Relaxed structures from a DFT study of As on Ga's site at the Ga core of the 30° Shockley partial in GaAs (F-43m)

They can include metastable forms and reference structures, such as a clean host or a free molecule. Learned potentials proposed many of the starting structures, and made any amorphous part.

The defect in the perfect supercell (As289Ga287), relaxed in r2SCAN:
576
Lattice="20.8284 -19.6372 0 20.8284 19.6372 0 0 0 16.0337" pbc="T T T"
As 20.829 -17.182 0
Ga 23.142 -16.365 0
As 16.2 -13.906 0
As 23.14 -13.911 0.001
Ga 18.514 -13.089 0
Ga 25.454 -13.094 0.001
As 11.571 -10.635 0
As 18.513 -10.636 0
As 25.453 -10.639 0.001
Ga 13.885 -9.817 0
Ga 20.827 -9.818 0
Ga 27.766 -9.821 0.001
As 13.885 -7.363 0
As 20.825 -7.364 0
As 27.746 -7.365 0.011
Ga 9.258 -6.545 0
Ga 16.199 -6.546 0
Ga 23.138 -6.546 0
Ga 30.053 -6.545 0.019
As 9.258 -4.091 0
As 16.2 -4.092 0
As 23.142 -4.091 0
As 30.084 -4.089 -0.001
As 37.03 -4.088 0.001
Ga 4.629 -3.272 0
Ga 11.572 -3.273 0
Ga 18.514 -3.274 0
Ga 25.455 -3.272 0.001
Ga 32.387 -3.239 0.02
As 4.629 -0.818 0
As 11.572 -0.819 0
As 18.515 -0.82 0
As 25.456 -0.818 0
As 32.392 -0.792 0.012
As 39.345 -0.816 0
Ga 0.002 0.001 0.001
Ga 6.943 -0.001 0
Ga 13.886 -0.001 0
Ga 20.829 -0.001 0
Ga 27.77 0.002 0.001
Ga 34.715 0.007 0.001
As 6.942 2.453 0
As 13.886 2.453 0
As 20.829 2.454 0
As 27.771 2.456 0
As 34.714 2.461 0.001
Ga 9.257 3.27 0.001
Ga 16.201 3.268 -0.001
Ga 23.143 3.273 0
Ga 30.084 3.279 0
Ga 37.029 3.278 0
As 9.255 5.723 0
As 16.202 5.722 0.001
As 23.143 5.727 0
As 30.084 5.732 0
Ga 11.571 6.54 0.001
Ga 18.515 6.543 0
Ga 25.457 6.547 0
Ga 32.399 6.548 0
As 11.569 8.996 0.002
As 18.517 8.998 0.001
As 25.458 9.001 0
Ga 13.895 9.78 0.014
Ga 20.831 9.819 0
Ga 27.771 9.821 0
As 20.834 12.273 0.001
As 27.773 12.275 0
Ga 16.236 13.094 0.014
Ga 23.147 13.092 -0.001
As 23.144 15.546 0
Ga 18.518 16.366 0.001
As 13.957 12.22 0.108
Ga 19.671 -16.364 2.004
As 19.67 -13.91 2.004
As 26.614 -13.91 2.004
Ga 15.042 -13.089 2.005
Ga 21.983 -13.092 2.005
As 15.042 -10.635 2.004
As 21.982 -10.638 2.005
As 28.926 -10.638 2.004
Ga 10.414 -9.817 2.004
Ga 17.356 -9.818 2.004
Ga 24.296 -9.82 2.005
As 10.415 -7.363 2.003
As 17.355 -7.364 2.004
As 24.285 -7.365 2.009
As 31.24 -7.366 2.004
Ga 12.728 -6.545 2.003
Ga 19.669 -6.546 2.004
Ga 26.595 -6.546 2.012
Ga 33.553 -6.544 2.029
As 5.787 -4.09 2.004
As 12.729 -4.091 2.004
As 19.671 -4.093 2.004
As 26.611 -4.09 2.006
As 33.558 -4.088 2.003
Ga 8.101 -3.273 2.004
Ga 15.043 -3.274 2.004
Ga 21.985 -3.273 2.004
Ga 28.926 -3.271 2.005
Ga 35.873 -3.27 2.006
As 1.16 -0.817 2.005
As 8.1 -0.819 2.004
As 15.043 -0.819 2.004
As 21.986 -0.819 2.004
As 28.927 -0.815 2.006
As 35.871 -0.816 2.004
Ga 3.473 0.001 2.005
Ga 10.415 -0.002 2.004
Ga 17.358 -0.003 2.003
Ga 24.299 0 2.004
Ga 31.236 0.02 2.013
Ga 38.186 0.001 2.004
As 3.472 2.455 2.004
As 10.414 2.452 2.005
As 17.358 2.451 2.004
As 24.3 2.455 2.004
As 31.238 2.47 2.009
As 38.185 2.456 2.004
Ga 5.786 3.272 2.004
Ga 12.729 3.269 2.005
Ga 19.672 3.271 2.004
Ga 26.614 3.274 2.004
Ga 33.556 3.278 2.005
As 12.73 5.723 2.005
As 19.673 5.726 2.004
As 26.614 5.729 2.004
As 33.556 5.732 2.005
Ga 8.1 6.544 2.004
Ga 15.05 6.527 2.013
Ga 21.987 6.545 2.004
Ga 28.928 6.549 2.004
As 15.053 8.978 2.017
As 21.988 9 2.004
As 28.928 9.003 2.004
Ga 10.412 9.816 2.006
Ga 17.361 9.816 2.006
Ga 24.301 9.819 2.004
As 17.381 12.272 2.016
As 24.303 12.274 2.004
Ga 19.69 13.091 2.013
Ga 26.616 13.093 2.003
As 19.675 15.547 2.005
Ga 21.988 16.366 2.005
As 20.828 -17.182 4.008
Ga 23.143 -16.364 4.008
As 16.199 -13.909 4.008
As 23.142 -13.91 4.008
Ga 18.513 -13.091 4.008
Ga 25.456 -13.092 4.008
As 11.571 -10.634 4.008
As 18.512 -10.637 4.008
As 25.455 -10.637 4.008
Ga 13.885 -9.817 4.008
Ga 20.826 -9.819 4.009
Ga 27.769 -9.818 4.009
As 13.884 -7.363 4.008
As 20.822 -7.365 4.01
As 27.767 -7.364 4.008
Ga 9.259 -6.545 4.007
Ga 16.198 -6.546 4.008
Ga 23.133 -6.546 4.012
Ga 30.082 -6.545 4.009
As 9.258 -4.09 4.008
As 16.199 -4.092 4.008
As 23.141 -4.091 4.009
As 30.084 -4.09 4.008
As 37.03 -4.091 4.009
Ga 4.631 -3.272 4.008
Ga 11.572 -3.273 4.008
Ga 18.514 -3.275 4.007
Ga 25.455 -3.271 4.009
Ga 32.398 -3.27 4.009
As 4.63 -0.817 4.009
As 11.572 -0.819 4.008
As 18.515 -0.822 4.007
As 25.455 -0.817 4.009
As 32.398 -0.814 4.008
As 39.343 -0.818 4.008
Ga 0.001 0.001 4.008
Ga 6.944 0 4.008
Ga 13.886 -0.002 4.008
Ga 20.828 -0.001 4.008
Ga 27.769 0.002 4.009
Ga 34.712 0.002 4.009
As 6.944 2.455 4.008
As 13.887 2.452 4.009
As 20.829 2.453 4.008
As 27.77 2.457 4.009
As 34.713 2.457 4.008
Ga 9.258 3.272 4.008
Ga 16.204 3.263 4.012
Ga 23.143 3.273 4.008
Ga 30.081 3.283 4.012
Ga 37.027 3.274 4.008
As 9.257 5.727 4.008
As 16.206 5.715 4.015
As 23.144 5.727 4.007
As 30.083 5.735 4.01
Ga 11.572 6.543 4.008
Ga 18.517 6.542 4.01
Ga 25.457 6.547 4.008
Ga 32.398 6.549 4.009
As 11.572 8.999 4.009
As 18.518 8.998 4.01
As 25.459 9.001 4.008
Ga 13.887 9.815 4.009
Ga 20.833 9.817 4.01
Ga 27.772 9.822 4.007
As 13.889 12.271 4.019
As 20.842 12.272 4.015
As 27.774 12.275 4.007
Ga 16.204 13.091 4.009
Ga 23.153 13.092 4.012
As 23.145 15.547 4.009
Ga 18.516 16.365 4.008
Ga 19.671 -16.364 6.012
As 19.67 -13.91 6.012
As 26.614 -13.91 6.012
Ga 15.041 -13.091 6.012
Ga 21.985 -13.092 6.012
As 15.041 -10.636 6.012
As 21.984 -10.637 6.012
As 28.927 -10.637 6.012
Ga 10.414 -9.816 6.012
Ga 17.355 -9.819 6.012
Ga 24.298 -9.818 6.012
As 10.415 -7.362 6.012
As 17.352 -7.365 6.012
As 24.296 -7.364 6.012
As 31.241 -7.363 6.012
Ga 12.728 -6.545 6.012
Ga 19.664 -6.546 6.012
Ga 26.611 -6.545 6.012
Ga 33.557 -6.546 6.012
As 5.788 -4.09 6.013
As 12.729 -4.091 6.012
As 19.67 -4.092 6.012
As 26.612 -4.091 6.012
As 33.556 -4.09 6.012
Ga 8.102 -3.272 6.012
Ga 15.043 -3.274 6.012
Ga 21.983 -3.272 6.012
Ga 28.927 -3.272 6.012
Ga 35.87 -3.272 6.012
As 1.158 -0.818 6.012
As 8.101 -0.818 6.012
As 15.044 -0.82 6.012
As 21.984 -0.818 6.012
As 28.927 -0.817 6.012
As 35.871 -0.817 6.012
Ga 3.472 0.001 6.012
Ga 10.416 0 6.012
Ga 17.36 -0.008 6.013
Ga 24.297 0.002 6.012
Ga 31.241 0.003 6.012
Ga 38.185 0.001 6.012
As 17.362 2.444 6.013
As 3.472 2.455 6.012
As 10.415 2.454 6.012
As 24.299 2.456 6.012
As 31.241 2.458 6.012
As 38.185 2.455 6.012
Ga 5.786 3.273 6.012
Ga 12.73 3.271 6.012
Ga 19.673 3.27 6.013
Ga 26.612 3.275 6.012
Ga 33.555 3.275 6.012
As 12.73 5.725 6.012
As 19.675 5.724 6.013
As 26.614 5.729 6.012
As 33.555 5.729 6.012
Ga 8.1 6.545 6.012
Ga 15.045 6.541 6.012
Ga 21.989 6.544 6.013
Ga 28.925 6.554 6.012
As 15.045 8.996 6.013
As 21.99 8.998 6.013
As 28.927 9.006 6.012
Ga 10.413 9.819 6.012
Ga 17.359 9.817 6.013
Ga 24.303 9.819 6.013
As 17.362 12.273 6.013
As 24.311 12.273 6.013
Ga 19.677 13.091 6.013
Ga 26.622 13.093 6.013
As 19.673 15.546 6.012
Ga 21.988 16.365 6.012
As 20.828 -17.182 8.017
Ga 23.143 -16.364 8.017
As 16.199 -13.909 8.016
As 23.142 -13.91 8.017
Ga 18.513 -13.091 8.016
Ga 25.456 -13.092 8.016
As 11.571 -10.634 8.016
As 18.512 -10.637 8.016
As 25.455 -10.637 8.016
Ga 13.885 -9.817 8.017
Ga 20.826 -9.819 8.016
Ga 27.769 -9.818 8.016
As 13.884 -7.363 8.017
As 20.821 -7.365 8.014
As 27.767 -7.363 8.016
Ga 9.259 -6.545 8.017
Ga 16.198 -6.546 8.017
Ga 23.133 -6.546 8.012
Ga 30.082 -6.545 8.015
As 9.258 -4.09 8.017
As 16.2 -4.092 8.017
As 23.141 -4.091 8.016
As 30.084 -4.09 8.017
As 37.03 -4.091 8.016
Ga 4.631 -3.272 8.016
Ga 11.572 -3.273 8.017
Ga 18.514 -3.275 8.017
Ga 25.455 -3.271 8.015
Ga 32.398 -3.269 8.015
As 4.63 -0.817 8.016
As 11.572 -0.819 8.016
As 18.515 -0.822 8.018
As 25.455 -0.817 8.015
As 32.397 -0.814 8.016
As 39.343 -0.818 8.017
Ga 0.001 0.001 8.017
Ga 6.944 0 8.016
Ga 13.886 -0.002 8.016
Ga 20.828 -0.001 8.017
Ga 27.768 0.002 8.016
Ga 34.712 0.002 8.016
As 6.943 2.455 8.016
As 13.887 2.452 8.016
As 20.829 2.453 8.017
As 27.77 2.457 8.016
As 34.713 2.457 8.016
Ga 9.258 3.272 8.016
Ga 16.204 3.263 8.013
Ga 23.143 3.273 8.017
Ga 30.081 3.283 8.012
Ga 37.027 3.274 8.016
As 9.257 5.727 8.017
As 16.206 5.715 8.01
As 23.144 5.727 8.018
As 30.083 5.735 8.014
Ga 11.572 6.543 8.016
Ga 18.517 6.543 8.015
Ga 25.458 6.547 8.017
Ga 32.399 6.549 8.016
As 11.572 8.999 8.016
As 18.518 8.998 8.015
As 25.459 9.001 8.017
Ga 13.887 9.815 8.016
Ga 20.832 9.817 8.015
Ga 27.772 9.822 8.018
As 13.889 12.271 8.007
As 20.842 12.272 8.011
As 27.774 12.275 8.018
Ga 16.204 13.092 8.016
Ga 23.153 13.092 8.014
As 23.145 15.547 8.016
Ga 18.516 16.365 8.017
Ga 19.671 -16.364 10.021
As 19.669 -13.91 10.02
As 26.613 -13.91 10.021
Ga 15.042 -13.089 10.02
Ga 21.983 -13.092 10.02
As 15.042 -10.635 10.021
As 21.982 -10.638 10.02
As 28.926 -10.638 10.021
Ga 10.414 -9.817 10.021
Ga 17.356 -9.818 10.021
Ga 24.296 -9.82 10.02
As 10.415 -7.363 10.021
As 17.355 -7.364 10.021
As 24.285 -7.365 10.015
As 31.24 -7.366 10.02
Ga 12.729 -6.545 10.021
Ga 19.669 -6.546 10.021
Ga 26.594 -6.546 10.012
Ga 33.552 -6.543 9.996
As 5.787 -4.09 10.021
As 12.729 -4.091 10.021
As 19.671 -4.093 10.021
As 26.611 -4.09 10.019
As 33.557 -4.088 10.021
Ga 8.101 -3.273 10.021
Ga 15.043 -3.274 10.021
Ga 21.985 -3.273 10.021
Ga 28.925 -3.271 10.02
Ga 35.873 -3.27 10.019
As 1.159 -0.817 10.02
As 8.1 -0.819 10.021
As 15.043 -0.819 10.021
As 21.986 -0.819 10.021
As 28.926 -0.815 10.019
As 35.871 -0.816 10.021
Ga 3.473 0.001 10.02
Ga 10.415 -0.002 10.02
Ga 17.358 -0.003 10.021
Ga 24.299 0 10.021
Ga 31.236 0.02 10.012
Ga 38.186 0.001 10.021
As 3.472 2.455 10.021
As 10.414 2.452 10.02
As 17.358 2.451 10.021
As 24.3 2.455 10.021
As 31.238 2.47 10.015
As 38.185 2.456 10.021
Ga 5.786 3.272 10.021
Ga 12.729 3.269 10.02
Ga 19.672 3.271 10.021
Ga 26.614 3.274 10.021
Ga 33.556 3.278 10.019
As 12.73 5.723 10.02
As 19.673 5.726 10.021
As 26.614 5.729 10.021
As 33.556 5.732 10.02
Ga 8.1 6.544 10.021
Ga 15.05 6.528 10.012
Ga 21.987 6.545 10.021
Ga 28.928 6.549 10.021
As 15.052 8.978 10.009
As 21.988 9 10.021
As 28.928 9.003 10.021
Ga 10.412 9.816 10.018
Ga 17.361 9.816 10.019
Ga 24.301 9.819 10.021
As 17.38 12.272 10.009
As 24.303 12.274 10.021
Ga 19.69 13.091 10.012
Ga 26.616 13.093 10.021
As 19.675 15.547 10.02
Ga 21.988 16.366 10.02
As 13.956 12.221 11.916
As 20.828 -17.182 12.025
Ga 23.142 -16.365 12.024
As 16.2 -13.906 12.024
As 23.14 -13.91 12.024
Ga 18.514 -13.089 12.025
Ga 25.454 -13.094 12.024
As 11.571 -10.635 12.025
As 18.513 -10.636 12.025
As 25.453 -10.639 12.024
Ga 13.885 -9.817 12.025
Ga 20.827 -9.818 12.025
Ga 27.766 -9.821 12.024
As 13.885 -7.363 12.025
As 20.825 -7.364 12.025
As 27.745 -7.365 12.014
Ga 9.258 -6.545 12.025
Ga 16.199 -6.546 12.025
Ga 23.138 -6.546 12.024
Ga 30.052 -6.544 12.005
As 9.258 -4.091 12.025
As 16.2 -4.092 12.025
As 23.142 -4.091 12.025
As 30.083 -4.089 12.025
As 37.03 -4.088 12.024
Ga 4.63 -3.272 12.025
Ga 11.572 -3.273 12.025
Ga 18.514 -3.274 12.025
Ga 25.455 -3.272 12.024
Ga 32.387 -3.239 12.004
As 4.629 -0.818 12.025
As 11.572 -0.819 12.025
As 18.515 -0.82 12.025
As 25.457 -0.818 12.025
As 32.392 -0.791 12.013
As 39.345 -0.815 12.025
Ga 0.002 0.001 12.024
Ga 6.943 -0.001 12.025
Ga 13.886 -0.001 12.025
Ga 20.829 -0.001 12.025
Ga 27.77 0.002 12.024
Ga 34.715 0.007 12.024
As 6.942 2.453 12.025
As 13.886 2.453 12.025
As 20.829 2.454 12.025
As 27.771 2.456 12.025
As 34.714 2.461 12.024
Ga 9.257 3.27 12.024
Ga 16.201 3.268 12.025
Ga 23.143 3.273 12.025
Ga 30.084 3.278 12.024
Ga 37.029 3.278 12.024
As 9.255 5.723 12.025
As 16.202 5.722 12.024
As 23.143 5.727 12.025
As 30.084 5.732 12.025
Ga 11.571 6.54 12.024
Ga 18.515 6.543 12.025
Ga 25.457 6.547 12.025
Ga 32.399 6.548 12.025
As 11.569 8.996 12.023
As 18.517 8.998 12.024
As 25.458 9.001 12.025
Ga 13.895 9.781 12.012
Ga 20.831 9.819 12.025
Ga 27.771 9.821 12.025
As 20.834 12.273 12.024
As 27.773 12.275 12.025
Ga 16.236 13.094 12.012
Ga 23.147 13.092 12.025
As 23.144 15.546 12.025
Ga 18.518 16.366 12.024
Ga 19.677 -16.356 14.029
As 19.674 -13.903 14.029
As 26.603 -13.921 14.029
Ga 15.042 -13.089 14.029
Ga 21.987 -13.088 14.029
As 28.909 -10.66 14.029
As 15.042 -10.635 14.029
As 21.985 -10.635 14.029
Ga 10.414 -9.817 14.029
Ga 17.356 -9.818 14.029
Ga 24.299 -9.818 14.029
As 10.415 -7.363 14.029
As 17.355 -7.364 14.029
As 24.295 -7.363 14.029
As 31.101 -7.419 14.028
Ga 12.729 -6.545 14.029
Ga 19.669 -6.546 14.029
Ga 26.608 -6.545 14.029
As 33.555 -6.54 14.029
As 5.787 -4.09 14.029
As 12.729 -4.091 14.029
As 19.671 -4.092 14.029
As 26.612 -4.091 14.029
As 33.56 -3.933 14.028
Ga 8.101 -3.272 14.029
Ga 15.043 -3.274 14.029
Ga 21.985 -3.273 14.029
Ga 28.925 -3.269 14.029
Ga 35.898 -3.238 14.029
As 1.156 -0.82 14.029
As 8.1 -0.818 14.029
As 15.043 -0.819 14.029
As 21.986 -0.819 14.029
As 28.928 -0.815 14.029
As 35.886 -0.791 14.029
Ga 3.47 -0.003 14.029
Ga 10.415 -0.001 14.029
Ga 17.358 -0.003 14.029
Ga 24.299 0 14.029
Ga 31.24 0.007 14.029
Ga 38.198 0.02 14.029
As 3.467 2.45 14.029
As 10.414 2.453 14.029
As 17.359 2.451 14.029
As 24.3 2.455 14.029
As 31.241 2.461 14.029
As 38.193 2.47 14.029
Ga 5.78 3.264 14.029
Ga 12.729 3.27 14.029
Ga 19.672 3.271 14.029
Ga 26.614 3.274 14.029
Ga 33.556 3.276 14.029
As 12.729 5.725 14.029
As 19.672 5.726 14.029
As 26.614 5.729 14.029
As 33.556 5.73 14.029
Ga 8.086 6.527 14.029
Ga 15.045 6.538 14.029
Ga 21.986 6.545 14.029
Ga 28.927 6.549 14.029
As 15.048 8.994 14.03
As 21.987 9 14.029
As 28.928 9.003 14.029
Ga 10.392 9.78 14.029
Ga 17.362 9.815 14.029
Ga 24.301 9.819 14.029
As 17.363 12.27 14.03
As 24.303 12.274 14.029
Ga 19.678 13.091 14.029
Ga 26.616 13.093 14.029
As 19.672 15.546 14.029
Ga 21.987 16.364 14.029
